Relaxed point defects in Cu2NiMnO4 (P2/m)

Each is one defect in a periodic cell, named by the atoms that it adds and removes. Nearby atoms may have rearranged, and its site needn't be the most stable one. Unless it was free, the lattice is the bulk crystal's, which may come from another functional.

One Ni vacancy (Cu24Mn12Ni11O48, net moment 3.9 μB), relaxed in r2SCAN+U:
95
Lattice="1.5798 0 11.3229 6.7396 -8.8327 11.3444 6.7396 8.8327 11.3444" pbc="T T T"
Mn 1.642 0.023 2.822
Cu 3.363 -2.954 5.665
O 3.448 -2.95 7.488
O 3.453 -0.004 7.48
O 3.453 2.945 7.48
Mn 5.055 -5.896 8.508
Mn 5.055 -2.948 8.508
Ni 2.475 -1.473 8.493
Mn 5.054 -0.004 8.508
Ni 2.473 1.47 8.477
Mn 5.054 2.944 8.508
Mn 5.055 5.889 8.508
O 4.28 -4.422 9.519
O 4.277 -1.477 9.518
O 1.506 0.006 9.495
O 4.273 1.47 9.511
O 4.277 4.417 9.518
Cu 4.14 -1.486 11.338
Cu 1.625 0.001 11.319
Cu 4.12 1.47 11.326
Cu 6.73 -0.002 11.359
Cu 6.731 2.943 11.359
O 6.874 -5.821 13.122
O 4.035 1.47 13.144
O 6.805 -2.96 13.17
O 4.053 -1.488 13.158
O 6.803 -0.004 13.171
O 6.803 2.944 13.171
O 6.805 5.9 13.17
Mn 8.381 -5.916 14.166
Ni 5.845 -4.481 14.169
Mn 8.424 -2.946 14.18
Ni 5.845 -1.477 14.169
Ni 5.845 1.47 14.169
Ni 5.845 4.417 14.169
O 7.707 -7.363 15.18
O 7.652 -4.422 15.187
O 4.884 -2.96 15.169
O 7.637 -1.488 15.181
O 4.887 -0.004 15.167
O 7.654 1.47 15.195
O 4.886 2.944 15.167
O 7.637 4.428 15.181
O 7.651 7.361 15.187
Cu 7.536 -7.362 16.974
Cu 7.551 -4.423 17.003
Cu 10.103 -2.939 17.009
Cu 7.549 -1.486 17.001
Cu 4.96 -0.002 16.98
Cu 10.064 0.001 17.02
Cu 7.57 1.469 17.013
Cu 4.959 2.943 16.98
Cu 10.065 2.94 17.02
Cu 7.548 4.428 17.001
Cu 7.551 7.362 17.003
O 7.4 -7.362 18.803
O 7.409 -4.422 18.819
O 10.187 -2.942 18.832
O 7.412 -1.477 18.821
O 10.183 0.006 18.844
O 7.416 1.47 18.828
O 10.183 2.935 18.844
O 7.412 4.418 18.821
O 7.408 7.363 18.82
Ni 9.215 -4.419 19.837
Ni 9.214 -1.473 19.846
Ni 9.214 4.414 19.846
Mn 11.794 0.004 19.853
Ni 9.216 1.47 19.862
O 8.245 -5.897 20.84
O 8.242 -2.949 20.851
O 11.02 -1.47 20.864
O 8.237 -0.004 20.859
O 11.029 1.471 20.881
O 8.237 2.945 20.858
O 8.241 5.89 20.851
Cu 8.364 -5.893 22.663
Cu 10.881 -4.405 22.682
Cu 8.326 -2.954 22.674
Cu 10.878 -1.471 22.68
Cu 10.893 1.471 22.709
Cu 10.878 4.41 22.68
Cu 8.326 5.894 22.674
O 10.792 -4.405 24.503
O 10.778 -1.471 24.496
O 13.614 -0.073 24.467
O 10.722 1.47 24.503
O 10.778 4.411 24.496
Ni 12.584 -1.412 25.514
Mn 10.048 0.023 25.517
Mn 10.048 2.917 25.517
Mn 10.005 5.886 25.503
O 11.624 -2.932 26.513
O 11.554 -0.073 26.561
O 11.555 3.012 26.561
